Relaxed point defects in K4Ta2Se9 (P1)

Each is one defect in a periodic cell, named by the atoms that it adds and removes. Nearby atoms may have rearranged, and its site needn't be the most stable one. Unless it was free, the lattice is the bulk crystal's, which may come from another functional.

One Ta vacancy (K16Se36Ta7, net moment 1 μB), relaxed in r2SCAN:
59
Lattice="-4.0775 11.101 -5.5097 -3.4159 -2.0512 -12.4616 -15.0673 -10.1899 -12.958" pbc="T T T"
Se -20.117 -0.975 -27.459
Se -19.448 -2.078 -25.468
K -17.963 -8.8 -24.508
K -16.573 -1.016 -24.167
Se -16.802 -4.283 -23.098
Se -14.998 3.923 -22.645
K -15.505 -7.222 -21.713
K -14.043 0.83 -21.425
Se -14.438 -4.351 -20.894
Ta -17.378 -3.6 -20.863
Se -12.821 3.663 -20.588
Se -16.222 -1.339 -20.474
Ta -16.494 -10.663 -19.88
Se -17.796 -5.823 -19.659
Se -14.506 -9.395 -19.436
Se -12.557 -1.231 -19.228
Se -16.201 2.276 -19.217
Ta -14.514 -2.561 -18.981
Se -13.587 -4.944 -18.73
Se -11.67 3.149 -18.504
Se -17.038 -3.996 -18.217
K -10.673 -3.896 -17.798
K -8.735 4.135 -17.511
K -15.902 -7.163 -17.312
K -13.797 1.06 -16.948
Se -15.214 -1.999 -16.742
Se -9.193 0.942 -16.53
Se -9.247 7.32 -15.829
K -8.202 -2.037 -15.448
Se -13.782 -5.74 -15.185
Ta -11.602 -6.592 -14.88
Se -11.988 2.532 -14.552
K -6.334 6.147 -14.556
Se -10.448 -4.343 -14.472
Se -6.836 0.658 -14.358
Ta -9.842 1.595 -14.297
K -13.609 -2.724 -13.871
Se -8.534 3.761 -13.887
K -11.562 5.621 -13.569
Se -6.816 -4.201 -13.45
Se -10.396 -0.654 -13.221
Ta -8.66 -5.631 -13.149
Se -4.991 3.896 -12.558
Ta -6.866 2.467 -12.437
Se -11.152 -7.061 -12.263
Se -5.837 0.103 -12.229
Se -9.438 1.051 -11.694
K -8.221 -2.071 -11.042
Se -9.328 -5.181 -10.875
K -6.639 6.271 -10.298
Se -7.663 2.915 -10.206
Se -4.633 -1.827 -9.181
Se -6.618 -0.971 -8.394
Se -2.882 1.029 -8.149
Se -4.514 7.413 -8.111
K -5.93 2.158 -7.36
K -4.229 10.174 -6.379
Se -3.644 -1.701 -5.728
Se -1.92 -0.674 -4.446
